Relaxed crystal structures

Lu2Hf2O7 (C2/m), relaxed in r2SCAN0:
{"group": "C2/m", "cell": {"a": 6.786, "b": 9.296, "c": 5.497, "beta": 99.99}, "sites": [["Lu", "4g", 0, 0.3099, 0], ["Hf", "4i", 0.2572, 0, 0.398], ["O", "2c", 0, 0, 0.5], ["O", "4i", 0.4422, 0, 0.7318], ["O", "8j", 0.2314, 0.1752, 0.1983]]}

Ba3Hf2O7 (I4/mmm), relaxed in r2SCAN0:
{"group": "I4/mmm", "cell": {"a": 4.158, "c": 21.731}, "sites": [["Ba", "2a", 0, 0, 0], ["Ba", "4e", 0, 0, 0.1862], ["Hf", "4e", 0, 0, 0.4032], ["O", "2b", 0, 0, 0.5], ["O", "4e", 0, 0, 0.308], ["O", "8g", 0, 0.5, 0.0959]]}

LuMoO4 (P2/c), relaxed in r2SCAN0:
{"group": "P2/c", "cell": {"a": 5.012, "b": 5.325, "c": 5.202, "beta": 95.53}, "sites": [["Lu", "2e", 0, 0.2402, 0.25], ["Mo", "2f", 0.5, 0.7032, 0.25], ["O", "4g", 0.2463, 0.0839, 0.5987], ["O", "4g", 0.261, 0.4371, 0.9752]]}

LuMoO4 (P-1), relaxed in r2SCAN0:
{"group": "P-1", "cell": {"a": 5.076, "b": 5.491, "c": 5.516, "alpha": 80.83, "beta": 101.19, "gamma": 93.23}, "sites": [["Lu", "2i", 0.4646, 0.699, 0.1992], ["Mo", "2i", -0.0283, 0.1734, 0.311], ["O", "2i", 0.199, 0.8615, 0.4156], ["O", "2i", 0.7618, 0.9929, 0.0852], ["O", "2i", 0.2768, 0.3501, 0.3944], ["O", "2i", 0.7548, 0.4448, 0.1354]]}

HfMoO4 (Cmmm), relaxed in r2SCAN0:
{"group": "Cmmm", "cell": {"a": 6.663, "b": 6.7, "c": 3.2}, "sites": [["Hf", "2a", 0, 0, 0], ["Mo", "2c", 0.5, 0, 0.5], ["O", "4h", 0.1984, 0, 0.5], ["O", "4i", 0, 0.3111, 0]]}

HfMoO4 (P2/c), relaxed in r2SCAN0:
{"group": "P2/c", "cell": {"a": 4.734, "b": 5.644, "c": 5.268, "beta": 92.17}, "sites": [["Hf", "2f", 0.5, 0.6717, 0.25], ["Mo", "2e", 0, 0.1571, 0.25], ["O", "4g", 0.2206, 0.8892, 0.4174], ["O", "4g", 0.2719, 0.3821, 0.4114]]}

Rb2HfO3 (Cmcm), relaxed in r2SCAN0:
{"group": "Cmcm", "cell": {"a": 10.7, "b": 7.373, "c": 5.819}, "sites": [["Rb", "8g", 0.1624, 0.1408, 0.25], ["Hf", "4c", 0, 0.5862, 0.25], ["O", "4c", 0, 0.843, 0.25], ["O", "8e", 0.3764, 0, 0]]}

Ba2HfO4 (I4/mmm), relaxed in r2SCAN0:
{"group": "I4/mmm", "cell": {"a": 4.151, "c": 13.43}, "sites": [["Ba", "4e", 0, 0, 0.3524], ["Hf", "2a", 0, 0, 0], ["O", "4c", 0, 0.5, 0], ["O", "4e", 0, 0, 0.1559]]}
